Relaxed structures from a DFT study of one Sb atom on free-standing graphene with a six-atom hole (one ring) whose 6 rim atoms each carry one H

They can include metastable forms and reference structures, such as a clean host or a free molecule. Learned potentials proposed many of the starting structures, and made any amorphous part.

A slab (C66H6Sb, net moment 1 μB), relaxed in r2SCAN+rVV10:
73
Lattice="14.7285 0 0 -7.3642 12.7552 0 0 0 14" pbc="T T F"
H 1.756 1.065 5.747
H -5.613 11.68 5.765
C 3.731 0.696 6.512
C -3.633 12.058 6.518
C 2.422 1.371 6.561
C 4.931 1.419 6.618
C -2.432 11.336 6.626
C -4.942 11.383 6.578
C 6.155 0.707 6.672
H -0.004 1.813 6.692
C 2.443 2.833 6.725
C 4.911 2.829 6.716
C -4.918 9.923 6.75
C -2.451 9.927 6.727
H 7.364 10.944 6.747
C -1.209 12.048 6.675
C 8.592 0.707 6.82
C 7.372 1.417 6.76
C 7.362 2.833 6.792
C -0.01 2.889 6.761
C 3.659 3.529 6.77
C 6.128 3.537 6.784
C 8.583 3.543 6.843
C -1.218 3.552 6.847
C 1.221 3.554 6.772
C 1.222 4.972 6.836
C 3.668 4.955 6.837
C 6.13 4.956 6.842
C -3.695 7.8 6.847
C -1.232 7.8 6.842
C -3.705 9.227 6.786
C -1.235 9.219 6.79
C 1.221 9.213 6.849
C 8.585 9.202 6.805
C -0.001 9.923 6.797
C 7.357 9.867 6.803
C 0.009 11.338 6.764
C 1.229 12.048 6.822
C 11.042 0.721 6.94
C 9.815 1.42 6.877
C 9.814 2.835 6.869
C 12.256 2.829 6.896
C 11.035 3.547 6.88
C -1.233 4.973 6.865
C 8.584 4.955 6.861
C 11.036 4.964 6.874
C -2.462 5.678 6.874
C -0.006 5.676 6.856
C 2.45 5.672 6.854
C 4.898 5.663 6.858
C 7.354 5.659 6.864
C 9.815 5.664 6.872
C -2.466 7.093 6.857
C -0.01 7.097 6.857
C 2.45 7.091 6.872
C 4.901 7.076 6.886
C 7.358 7.08 6.874
C 9.815 7.084 6.865
C 1.222 7.801 6.861
C 3.674 7.791 6.885
C 6.132 7.783 6.887
C 8.588 7.783 6.858
C 3.673 9.209 6.898
C 6.146 9.204 6.88
C 2.451 9.92 6.88
C 4.893 9.926 6.923
C 2.452 11.336 6.884
C 3.679 12.035 6.947
H 13.16 0.916 7.026
C 12.225 1.449 6.959
C 4.862 11.308 6.981
H 5.795 11.841 7.054
Sb 1.693 0.013 8.253

A slab (C66H6Sb, net moment 1 μB), relaxed in r2SCAN+rVV10:
73
Lattice="14.7285 0 0 -7.3642 12.7552 0 0 0 14" pbc="T T F"
H -0.013 1.894 5.606
H 1.559 0.915 6.037
C 3.681 0.719 6.119
C 2.494 1.445 6.091
C -3.684 12.034 6.142
C 6.135 0.706 6.172
C 8.58 0.709 6.208
C 4.908 1.419 6.156
C 7.357 1.416 6.19
C 9.806 1.424 6.218
C 12.22 1.449 6.245
C -0.018 2.806 6.19
C 2.471 2.832 6.162
C 4.907 2.836 6.176
C 7.356 2.839 6.196
C 9.804 2.839 6.204
C 12.242 2.843 6.2
C 3.688 3.548 6.192
C 6.133 3.547 6.198
C 8.575 3.548 6.203
C -1.255 3.556 6.199
C 11.021 3.554 6.199
C -1.242 4.954 6.214
C 1.218 4.972 6.247
C 3.677 4.966 6.235
C 6.13 4.96 6.223
C 8.576 4.962 6.211
C 11.03 4.969 6.203
C -2.472 5.671 6.209
C -0.005 5.671 6.211
C 2.448 5.673 6.244
C 4.899 5.671 6.242
C 7.353 5.666 6.227
C 9.805 5.675 6.209
C -2.467 7.084 6.205
C -0.008 7.085 6.21
C 2.447 7.087 6.245
C 7.354 7.086 6.247
C 9.81 7.084 6.216
C -3.689 7.79 6.207
C -1.234 7.795 6.202
C 1.217 7.795 6.23
C 8.579 7.791 6.237
C -3.684 9.209 6.198
C -1.231 9.205 6.195
C 1.215 9.209 6.229
C 8.572 9.205 6.249
C -4.905 9.927 6.209
C -2.461 9.918 6.183
C -0.007 9.916 6.204
C -4.869 11.311 6.176
C -2.455 11.333 6.163
C -0.006 11.338 6.196
C 2.441 11.335 6.248
H -5.799 11.852 6.188
C -1.229 12.046 6.172
C 1.215 12.047 6.216
C 11.039 0.725 6.25
H 13.161 0.927 6.292
C 1.224 3.548 6.267
C 4.897 7.084 6.262
C 3.671 7.792 6.26
C 6.127 7.79 6.269
C 3.667 9.21 6.272
C 6.137 9.204 6.295
C 2.444 9.92 6.252
C 4.887 9.926 6.301
C 7.355 9.866 6.291
H 7.356 10.942 6.32
C 4.851 11.312 6.315
C 3.671 12.035 6.277
H 5.781 11.853 6.352
Sb 0.379 2.478 8.394

A slab (C66H6Sb, net moment 1 μB), relaxed in r2SCAN+rVV10:
73
Lattice="14.7285 0 0 -7.3642 12.7552 0 0 0 14" pbc="T T F"
H 13.154 0.905 5.535
H 0.001 1.815 5.529
C 11.042 0.719 5.633
H 1.573 0.904 5.643
C 12.223 1.443 5.587
C 12.26 2.829 5.61
C 0.001 2.89 5.586
C -1.218 3.551 5.61
C 1.218 3.551 5.633
H 5.792 11.843 5.647
C 3.687 0.719 5.706
C 6.143 0.705 5.716
C 8.586 0.705 5.692
C 2.505 1.443 5.668
C 4.915 1.418 5.712
C 7.365 1.412 5.706
C 9.813 1.418 5.667
C 2.469 2.828 5.659
C 4.912 2.832 5.705
C 7.365 2.835 5.707
C 9.817 2.832 5.673
C 3.689 3.543 5.689
C 6.142 3.543 5.712
C 8.587 3.543 5.699
C 11.04 3.543 5.656
C -1.226 4.964 5.658
C 1.227 4.964 5.67
C 3.685 4.962 5.699
C 6.14 4.955 5.717
C 8.589 4.955 5.712
C 11.044 4.962 5.683
C -2.458 5.67 5.684
C 0 5.668 5.675
C 2.458 5.67 5.695
C 4.908 5.667 5.715
C 7.365 5.66 5.724
C 9.821 5.667 5.71
C -2.456 7.082 5.711
C 0 7.088 5.7
C 2.457 7.082 5.708
C 4.906 7.078 5.721
C 7.364 7.081 5.736
C 9.823 7.078 5.73
C -3.68 7.786 5.73
C -1.224 7.793 5.712
C 1.224 7.793 5.708
C 3.68 7.786 5.717
C 6.138 7.784 5.732
C 8.591 7.784 5.744
C -3.675 9.206 5.743
C -1.222 9.206 5.723
C 1.223 9.206 5.711
C 3.676 9.206 5.712
C 6.147 9.198 5.733
C -2.453 9.916 5.735
C 0 9.914 5.716
C 2.453 9.916 5.704
C 4.896 9.921 5.707
C -2.449 11.33 5.731
C 0 11.337 5.712
C 2.449 11.331 5.687
C 4.86 11.306 5.669
C -3.678 12.03 5.732
C -1.222 12.044 5.72
C 1.222 12.044 5.696
C 3.678 12.03 5.658
C 8.582 9.198 5.757
C -4.896 9.921 5.757
C 7.364 9.86 5.755
H 7.364 10.936 5.766
C -4.86 11.306 5.754
H -5.792 11.845 5.765
Sb -0.105 0.239 8.471

A slab (C66H6Sb, net moment 1 μB), relaxed in r2SCAN+rVV10:
73
Lattice="14.7285 0 0 -7.3642 12.7552 0 0 0 14" pbc="T T F"
H 7.273 10.566 5.475
H -5.747 11.852 6.019
H 1.595 0.917 6.232
C -4.826 11.324 6.207
C 3.711 0.739 6.268
C 4.94 1.438 6.34
C 2.526 1.458 6.259
C 2.482 2.844 6.327
C -3.651 12.047 6.277
C 6.167 0.729 6.419
H 0 1.824 6.403
C 0.009 2.901 6.448
C 4.931 2.853 6.36
C 1.231 3.561 6.402
C 3.703 3.56 6.358
C 6.158 3.566 6.408
C 3.696 4.974 6.414
C 6.151 4.981 6.421
C 4.92 5.679 6.435
C 7.375 5.702 6.447
C -3.65 9.223 6.441
C 8.615 9.243 6.435
C -4.878 9.933 6.355
C 7.342 10.009 6.422
C -2.417 11.35 6.402
C 7.382 1.438 6.486
C 7.381 2.858 6.462
C 8.604 3.572 6.507
C -1.212 4.982 6.546
C 1.24 4.975 6.46
C 8.605 4.985 6.484
C 11.055 4.987 6.549
C 0.016 5.684 6.516
C 2.467 5.679 6.457
C 9.832 5.7 6.511
C -2.433 7.101 6.539
C 0.017 7.104 6.549
C 2.461 7.09 6.53
C 4.912 7.092 6.493
C 7.366 7.114 6.453
C 9.836 7.118 6.496
C -3.662 7.812 6.503
C -1.205 7.81 6.548
C 6.131 7.806 6.48
C 8.605 7.846 6.476
C -1.197 9.229 6.531
C -2.426 9.936 6.454
C -1.193 12.062 6.457
C 8.611 0.728 6.595
C 9.832 2.856 6.587
C -1.201 3.566 6.553
C 11.05 3.571 6.595
C -2.439 5.692 6.557
C 1.243 7.807 6.58
C 3.685 7.792 6.562
C 6.095 9.219 6.591
C 0.022 9.937 6.587
C 0.031 11.358 6.557
C 1.258 12.069 6.632
C 9.828 1.437 6.662
C 12.274 2.847 6.656
C 1.251 9.227 6.654
C 3.68 9.193 6.74
C 11.058 0.727 6.838
C 12.238 1.48 6.826
C 2.469 9.924 6.776
C 2.492 11.366 6.797
H 13.172 0.949 6.929
C 4.91 9.865 6.867
C 3.695 12.07 6.977
C 4.87 11.242 7.465
Sb 7.022 11.707 7.821
H 4.613 11.067 8.525

A slab (C66H6Sb, net moment 1 μB), relaxed in r2SCAN+rVV10:
73
Lattice="14.7285 0 0 -7.3642 12.7552 0 0 0 14" pbc="T T F"
H 2.775 1.461 5.797
H -0.117 3.131 5.788
Sb 0.447 0.77 6.61
C 2.525 1.442 6.878
C -0.014 2.908 6.87
C 2.453 2.873 7.308
C 1.26 3.562 7.305
C 3.678 0.668 7.467
C -1.263 3.521 7.453
C 4.877 1.376 7.632
C 4.891 2.815 7.633
C 3.675 3.541 7.574
C -1.249 4.913 7.621
C 1.227 4.955 7.569
C -0.009 5.645 7.625
C 12.252 2.812 7.661
C 3.67 4.945 7.744
C 2.445 5.652 7.742
C -3.694 12.018 7.676
C 6.111 0.674 7.794
H 13.131 0.881 7.847
C 7.336 1.386 7.847
C 12.198 1.417 7.786
C 7.341 2.806 7.836
C 6.109 3.513 7.781
C 11.02 3.523 7.784
C 11.025 4.934 7.811
C -2.474 5.63 7.786
C -2.47 7.047 7.844
C -0.014 7.048 7.776
C -1.243 7.762 7.833
C -4.874 11.274 7.805
C -2.461 11.307 7.795
C -1.242 12.016 7.819
C 8.563 0.682 7.894
C 11.026 0.698 7.911
C 9.787 1.395 7.881
C 9.796 2.808 7.85
C 8.562 3.515 7.866
C 6.116 4.932 7.863
C 8.567 4.932 7.89
C 4.894 5.645 7.872
C 7.342 5.636 7.925
C 9.795 5.643 7.881
C 2.44 7.062 7.869
C 9.801 7.051 7.922
C -3.693 7.758 7.896
C 1.211 7.764 7.859
C -3.688 9.174 7.889
C -1.24 9.174 7.868
C 1.207 9.178 7.922
C -4.911 9.9 7.925
C -2.469 9.889 7.858
C -0.015 9.887 7.89
C -0.013 11.306 7.883
H -5.804 11.817 7.872
C 1.204 12.015 7.919
C 4.89 7.056 7.972
C 7.346 7.054 7.996
C 3.663 7.764 7.971
C 6.118 7.76 8.038
C 8.574 7.759 7.991
C 3.659 9.18 8.035
C 8.565 9.175 8.037
C 2.434 9.89 7.991
C 2.43 11.306 7.985
C 3.661 12.007 8.025
C 6.128 9.173 8.121
C 7.352 9.833 8.14
C 4.878 9.895 8.117
C 4.838 11.285 8.13
H 7.354 10.908 8.212
H 5.768 11.825 8.196

A slab (C66H6Sb, net moment 1 μB), relaxed in r2SCAN+rVV10:
73
Lattice="14.7285 0 0 -7.3642 12.7552 0 0 0 14" pbc="T T F"
H -5.042 12.533 5.213
Sb -6.174 12.726 6.493
C 2.503 1.419 7.465
C 2.444 2.812 7.597
C 1.202 3.559 7.633
C 3.71 0.741 7.717
C 3.665 3.544 7.739
C -1.248 4.988 7.707
C 1.21 4.979 7.654
C -2.479 5.697 7.734
C -0.019 5.687 7.684
C 2.438 5.684 7.709
C -2.482 7.111 7.727
C -0.023 7.109 7.716
C -1.248 7.816 7.728
H 13.145 0.925 7.831
C 4.924 1.448 7.826
C -0.016 2.912 7.758
C 4.902 2.856 7.801
C 12.246 2.851 7.832
C -1.237 3.574 7.761
C 6.129 3.565 7.84
C 11.026 3.566 7.834
C 3.66 4.967 7.761
C 6.122 4.976 7.837
C 8.574 4.977 7.838
C 11.026 4.985 7.786
C 4.886 5.677 7.817
C 7.347 5.681 7.845
C 9.803 5.687 7.801
C 2.435 7.098 7.764
C 4.885 7.092 7.848
C 9.801 7.103 7.786
C -3.709 7.818 7.751
C 1.205 7.812 7.756
C 3.658 7.802 7.841
C 8.572 7.802 7.843
C -3.72 9.246 7.758
C -1.252 9.235 7.762
C 1.201 9.228 7.808
C -4.939 9.942 7.823
C -2.472 9.942 7.773
C -0.018 9.938 7.8
C -2.46 11.367 7.8
C -0.01 11.36 7.838
C -3.652 12.083 7.797
C -1.227 12.073 7.829
C 6.142 0.73 7.869
C 8.58 0.728 7.903
C 11.033 0.739 7.917
C 7.363 1.438 7.89
C 9.805 1.44 7.906
C 12.214 1.463 7.87
H -0.005 1.847 7.908
C 7.354 2.857 7.874
C 9.805 2.855 7.873
C 8.576 3.564 7.864
C 7.346 7.099 7.862
C 6.115 7.798 7.891
C 3.655 9.221 7.899
C 8.57 9.22 7.903
C 2.433 9.935 7.874
C 2.435 11.349 7.906
C -4.953 11.412 7.89
C 3.664 12.049 7.947
C 1.211 12.065 7.885
C 6.126 9.213 7.976
C 4.874 9.935 7.975
C 7.342 9.874 8.028
C 4.842 11.321 7.995
H 5.775 11.858 8.027
H 7.343 10.941 8.163
H -5.489 11.752 8.787

A slab (C66H6Sb, net moment 1 μB), relaxed in r2SCAN+rVV10:
73
Lattice="14.7285 0 0 -7.3642 12.7552 0 0 0 14" pbc="T T F"
H 7.372 10.875 5.606
H 5.8 11.856 6.037
C 11.043 0.737 6.128
C 4.865 11.325 6.088
C 2.452 11.351 6.149
C 3.678 12.051 6.111
C 6.144 0.723 6.207
C 8.588 0.724 6.163
H 13.158 0.919 6.159
C 4.918 1.435 6.237
C 7.365 1.432 6.187
C 9.814 1.438 6.151
C 12.228 1.459 6.154
C 4.915 2.85 6.24
C 12.264 2.843 6.187
C 7.366 2.854 6.196
C 9.82 2.852 6.171
C -1.212 3.565 6.225
C 6.145 3.561 6.22
C 8.59 3.565 6.186
C 11.043 3.561 6.182
C -1.22 4.98 6.219
C 3.688 4.979 6.248
C 6.142 4.975 6.223
C 8.593 4.975 6.195
C 11.048 4.98 6.195
C -2.45 5.686 6.203
C 0.006 5.684 6.231
C 2.463 5.686 6.248
C 4.913 5.684 6.237
C 7.367 5.685 6.205
C 9.826 5.687 6.198
C -2.446 7.095 6.2
C 0.007 7.104 6.216
C 2.461 7.099 6.233
C 4.911 7.097 6.24
C 7.364 7.099 6.209
C 9.831 7.1 6.206
C -3.67 7.801 6.198
C -1.217 7.808 6.202
C 1.23 7.81 6.214
C 3.682 7.805 6.23
C 6.142 7.798 6.246
C 8.601 7.816 6.214
C -3.662 9.217 6.196
C -1.215 9.222 6.196
C 1.226 9.224 6.191
C 3.671 9.222 6.189
C 8.614 9.215 6.201
C -4.883 9.928 6.2
C -2.444 9.931 6.2
C 0.004 9.932 6.189
C 2.453 9.934 6.171
C 4.888 9.939 6.162
C 7.377 9.965 6.192
C -4.861 11.321 6.243
C -2.446 11.347 6.212
C 0.002 11.355 6.183
C -3.679 12.045 6.243
C -1.221 12.061 6.2
C 1.224 12.064 6.165
C 3.689 0.735 6.263
H 1.577 0.918 6.322
C 2.508 1.458 6.292
H 0.003 1.828 6.288
C 2.472 2.844 6.279
C 0.004 2.904 6.263
C 1.222 3.566 6.271
C 3.692 3.56 6.256
C 1.233 4.98 6.25
C 6.135 9.222 6.27
H -5.801 11.843 6.293
Sb 6.974 10.29 8.394

A slab (C66H6Sb, net moment 1 μB), relaxed in r2SCAN+rVV10:
73
Lattice="14.7285 0 0 -7.3642 12.7552 0 0 0 14" pbc="T T F"
Sb 5.425 11.161 5.609
H 1.586 0.91 7.743
H 13.161 0.891 7.705
H 0.01 1.818 7.693
C 0.013 2.894 7.724
C 1.231 3.556 7.741
C 4.923 9.917 7.737
C 3.698 0.726 7.802
C 6.154 0.714 7.821
C 8.595 0.715 7.821
C 11.043 0.728 7.81
C 2.517 1.448 7.765
C 4.927 1.426 7.807
C 7.371 1.423 7.822
C 9.817 1.43 7.821
C 12.239 1.444 7.764
C 2.481 2.835 7.754
C 4.924 2.84 7.794
C 7.375 2.843 7.821
C 9.827 2.842 7.82
C 12.275 2.829 7.771
C 11.054 3.547 7.807
C -1.203 3.555 7.752
C 3.701 3.55 7.774
C 6.153 3.55 7.809
C 8.598 3.551 7.826
C -1.212 4.97 7.781
C 1.241 4.97 7.764
C 3.697 4.968 7.774
C 6.153 4.963 7.809
C 8.603 4.962 7.834
C 11.059 4.966 7.82
C -2.442 5.676 7.812
C 0.015 5.674 7.779
C 2.472 5.676 7.772
C 4.922 5.674 7.788
C 7.379 5.667 7.832
C 9.836 5.672 7.839
C -2.438 7.087 7.833
C 0.016 7.095 7.799
C 2.47 7.089 7.781
C 4.922 7.084 7.788
C 7.381 7.084 7.85
C -1.207 7.799 7.824
C 1.241 7.8 7.795
C 3.695 7.795 7.776
C 6.155 7.783 7.828
C -1.204 9.214 7.834
C 1.244 9.215 7.811
C 3.686 9.211 7.765
C 0.016 9.923 7.823
C 2.47 9.92 7.803
C -2.434 11.337 7.841
C 0.016 11.346 7.822
C 2.472 11.35 7.798
C 4.945 11.364 7.811
C -3.666 12.036 7.838
C -1.207 12.051 7.828
C 1.237 12.057 7.811
C 3.677 12.06 7.808
C 9.84 7.085 7.858
C -3.663 7.792 7.859
C 8.609 7.792 7.872
C -3.658 9.211 7.871
C 6.167 9.195 7.85
C 8.601 9.204 7.908
C -4.88 9.925 7.894
C -2.436 9.923 7.851
C 7.379 9.869 7.925
C -4.846 11.312 7.87
H -5.779 11.848 7.867
H 7.37 10.944 7.971
H 5.739 11.818 8.391

A slab (C66H6Sb, net moment 1 μB), relaxed in r2SCAN+rVV10:
73
Lattice="14.7285 0 0 -7.3642 12.7552 0 0 0 14" pbc="T T F"
H 1.802 0.978 5.753
H -0.051 2.047 5.754
C 2.464 2.871 6.524
C 1.258 3.567 6.524
C 2.393 1.399 6.574
C 0.019 2.769 6.574
C 3.689 3.548 6.629
C 1.233 4.967 6.628
C 3.671 0.687 6.738
H 13.154 0.893 6.709
C 4.902 2.826 6.725
C -1.236 3.52 6.739
C 3.685 4.963 6.675
C 0.001 5.655 6.724
C 2.46 5.67 6.675
H -5.799 11.836 6.705
C 6.121 0.686 6.839
C 11.039 0.707 6.84
C 4.88 1.392 6.78
C 12.217 1.424 6.769
C 7.353 2.818 6.838
C 12.257 2.821 6.784
C 6.122 3.526 6.786
C 11.029 3.532 6.841
C -1.23 4.92 6.78
C 6.13 4.947 6.788
C -2.462 5.642 6.839
C 7.355 5.649 6.833
C 4.909 5.663 6.755
C -2.46 7.06 6.85
C -0.003 7.062 6.784
C 2.454 7.08 6.754
C 4.905 7.074 6.802
C -1.232 7.774 6.835
C 1.223 7.779 6.787
C 3.678 7.782 6.801
C 6.133 7.777 6.849
C 1.219 9.192 6.832
C 3.673 9.197 6.848
C -4.903 9.911 6.836
C -0.004 9.899 6.85
C 2.447 9.904 6.85
C -4.871 11.29 6.765
C -2.451 11.315 6.838
C -3.681 12.023 6.78
C 8.575 0.693 6.866
C 7.348 1.397 6.851
C 9.801 1.405 6.86
C 9.805 2.819 6.856
C 8.573 3.526 6.854
C 8.579 4.944 6.852
C 11.037 4.944 6.854
C 9.807 5.654 6.862
C 7.358 7.068 6.85
C 9.813 7.063 6.863
C -3.683 7.77 6.864
C 8.585 7.771 6.863
C -3.679 9.188 6.856
C -1.228 9.185 6.851
C 6.141 9.19 6.892
C 8.574 9.186 6.87
C -2.457 9.899 6.853
C 4.893 9.911 6.892
C 7.361 9.85 6.91
C -0.003 11.318 6.861
C 2.442 11.318 6.864
C 4.854 11.297 6.914
C -1.232 12.028 6.852
C 1.215 12.027 6.863
C 3.673 12.016 6.873
H 7.365 10.926 6.96
H 5.784 11.839 6.967
Sb 0.835 1.439 8.247

A slab (C66H6Sb, net moment 1 μB), relaxed in r2SCAN+rVV10:
73
Lattice="14.7285 0 0 -7.3642 12.7552 0 0 0 14" pbc="T T F"
H -5.188 12.298 5.611
Sb 1.079 0.745 6.163
C 2.495 1.456 7.632
C 3.674 0.73 7.919
C 2.458 2.835 7.945
C -3.682 12.048 8.043
C 4.896 1.427 8.099
C 4.901 2.842 8.13
C 3.673 3.545 8.115
C 1.217 3.562 8.064
C 1.221 4.978 8.097
C -0.007 5.679 8.138
C 2.45 5.682 8.132
C -0.008 7.099 8.147
C -1.231 9.218 8.146
C -2.461 9.929 8.136
C -2.455 11.343 8.09
C -1.23 12.055 8.123
C 6.127 0.714 8.162
C 8.575 0.716 8.231
H 13.153 0.916 8.247
C 7.351 1.422 8.215
C 7.354 2.844 8.23
C 0.005 2.901 8.22
C -1.221 3.559 8.226
C 6.129 3.551 8.203
C -1.233 4.973 8.169
C 3.671 4.968 8.174
C 6.129 4.965 8.235
C 11.036 4.973 8.236
C -2.465 5.68 8.192
C 4.896 5.674 8.223
C 9.812 5.678 8.248
C -2.465 7.093 8.175
C 2.449 7.094 8.162
C 4.896 7.087 8.236
C 9.814 7.091 8.237
C -3.689 7.799 8.194
C -1.233 7.805 8.155
C 1.217 7.805 8.153
C 3.671 7.797 8.209
C -3.685 9.22 8.169
C 1.215 9.217 8.167
C 3.667 9.217 8.225
C -4.903 9.938 8.22
C -0.008 9.925 8.151
C 2.445 9.928 8.203
C -4.862 11.326 8.197
C -0.007 11.348 8.157
C 2.441 11.342 8.223
C 1.213 12.055 8.204
C 11.035 0.73 8.27
C 9.804 1.429 8.261
C 12.219 1.453 8.271
C 9.809 2.843 8.265
C 12.256 2.838 8.269
C 8.577 3.552 8.256
C 11.033 3.553 8.263
C 8.579 4.966 8.26
C 7.354 5.67 8.259
C 7.356 7.092 8.268
C 6.128 7.794 8.264
C 8.583 7.798 8.263
C 6.138 9.21 8.272
C 8.575 9.214 8.268
C 4.887 9.932 8.262
C 7.356 9.874 8.272
H 7.358 10.951 8.251
C 4.851 11.317 8.283
H -5.774 11.888 8.323
H 5.783 11.855 8.316
C 3.669 12.041 8.261
H 0.035 1.835 8.389

A slab (C66H6Sb, net moment 1 μB), relaxed in r2SCAN+rVV10:
73
Lattice="14.7285 0 0 -7.3642 12.7552 0 0 0 14" pbc="T T F"
Sb 1.209 0.672 5.79
H 7.322 12.693 6.721
C 2.528 1.447 7.345
C 3.707 0.729 7.616
C 2.495 2.83 7.6
C 1.25 3.561 7.673
C 1.254 4.974 7.72
C -2.422 11.339 7.749
C -3.648 12.042 7.707
C 4.93 1.424 7.799
C 4.934 2.838 7.83
C 0.036 2.894 7.799
C 3.708 3.542 7.793
C -1.19 3.554 7.827
C -1.202 4.968 7.779
C -2.434 5.676 7.818
C 0.025 5.675 7.754
C 2.484 5.678 7.789
C -2.433 7.089 7.809
C 0.024 7.095 7.78
C 2.482 7.09 7.837
C -3.657 7.795 7.844
C -1.201 7.8 7.79
C 1.249 7.801 7.813
C -3.655 9.216 7.821
C -1.199 9.213 7.794
C 1.247 9.213 7.848
C -2.429 9.925 7.784
C 0.024 9.921 7.818
C 0.025 11.344 7.839
C -1.197 12.051 7.799
C 6.16 0.71 7.853
C 8.607 0.711 7.932
H 13.183 0.91 7.944
C 7.383 1.418 7.911
C 7.386 2.84 7.926
C 9.842 2.839 7.943
C 12.288 2.834 7.91
C 6.162 3.547 7.904
C 8.61 3.548 7.94
C 11.066 3.549 7.913
C 3.704 4.964 7.85
C 6.162 4.961 7.937
C 8.612 4.962 7.94
C 11.069 4.968 7.876
C 4.928 5.67 7.923
C 9.844 5.673 7.909
C 9.846 7.086 7.903
C 3.703 7.793 7.919
C -4.873 9.934 7.885
C 2.477 9.923 7.919
C -4.832 11.325 7.851
C 2.472 11.337 7.948
C 1.246 12.051 7.905
C 11.066 0.726 7.995
C 9.836 1.425 7.962
C 12.251 1.448 7.961
H 0.067 1.829 7.962
C 7.387 5.666 7.958
C 4.928 7.083 7.955
C 7.388 7.088 7.981
C 6.16 7.789 8.002
C 8.616 7.793 7.96
C 3.699 9.212 7.961
C 6.17 9.204 8.042
C 8.608 9.209 7.973
C 4.918 9.926 8.048
C 7.388 9.869 8.028
H 7.388 10.945 8.02
H -5.738 11.886 8.013
C 3.7 12.036 8.025
C 4.879 11.311 8.106
H 5.806 11.848 8.21

A slab (C66H6), relaxed in r2SCAN+rVV10:
72
Lattice="14.7285 0 0 -7.3642 12.7552 0 0 0 14" pbc="T T F"
C 8.582 9.198 6.949
C -4.895 9.92 6.95
C 7.364 9.859 6.944
H 7.364 10.935 6.925
C -4.859 11.306 6.946
H -5.791 11.844 6.929
C 3.687 0.719 6.983
C 6.143 0.705 6.991
C 8.586 0.705 7.006
C 11.042 0.719 7.031
H 1.574 0.905 7
C 2.506 1.443 7
C 4.916 1.418 6.99
C 7.364 1.412 6.999
C 9.813 1.418 7.018
C 2.469 2.828 7.015
C 4.912 2.832 6.997
C 7.365 2.835 6.999
C 9.817 2.832 7.016
C 12.26 2.828 7.045
C 3.689 3.543 7.005
C 6.142 3.543 6.996
C 8.587 3.543 7.003
C 11.04 3.543 7.025
C -1.218 3.551 7.046
C 1.218 3.551 7.031
C -1.226 4.965 7.025
C 1.227 4.965 7.018
C 3.685 4.962 7.003
C 6.14 4.955 6.992
C 8.589 4.955 6.994
C 11.044 4.963 7.011
C -2.458 5.67 7.011
C 0 5.668 7.017
C 2.458 5.67 7.006
C 4.908 5.667 6.994
C 7.364 5.66 6.986
C 9.821 5.667 6.994
C -2.456 7.082 6.995
C 0 7.089 7.004
C 2.457 7.082 6.999
C 4.906 7.078 6.987
C 7.364 7.081 6.975
C 9.823 7.078 6.979
C -3.68 7.786 6.979
C -1.224 7.794 6.995
C 1.224 7.794 7
C 3.68 7.786 6.991
C 6.138 7.784 6.976
C 8.591 7.784 6.967
C -3.675 9.206 6.967
C -1.222 9.206 6.988
C 1.223 9.206 6.997
C 3.675 9.206 6.99
C 6.147 9.198 6.966
C -2.453 9.916 6.976
C 0 9.914 6.993
C 2.453 9.916 6.998
C 4.896 9.921 6.984
C -2.449 11.33 6.976
C 0 11.337 6.994
C 2.449 11.33 7.006
C 4.859 11.305 7.002
H 5.791 11.843 7.005
C -3.678 12.03 6.966
C -1.222 12.044 6.988
C 1.222 12.044 7.004
C 3.678 12.03 7.015
H 13.155 0.905 7.07
C 12.223 1.443 7.052
H 0.001 1.814 7.075
C 0.001 2.89 7.054
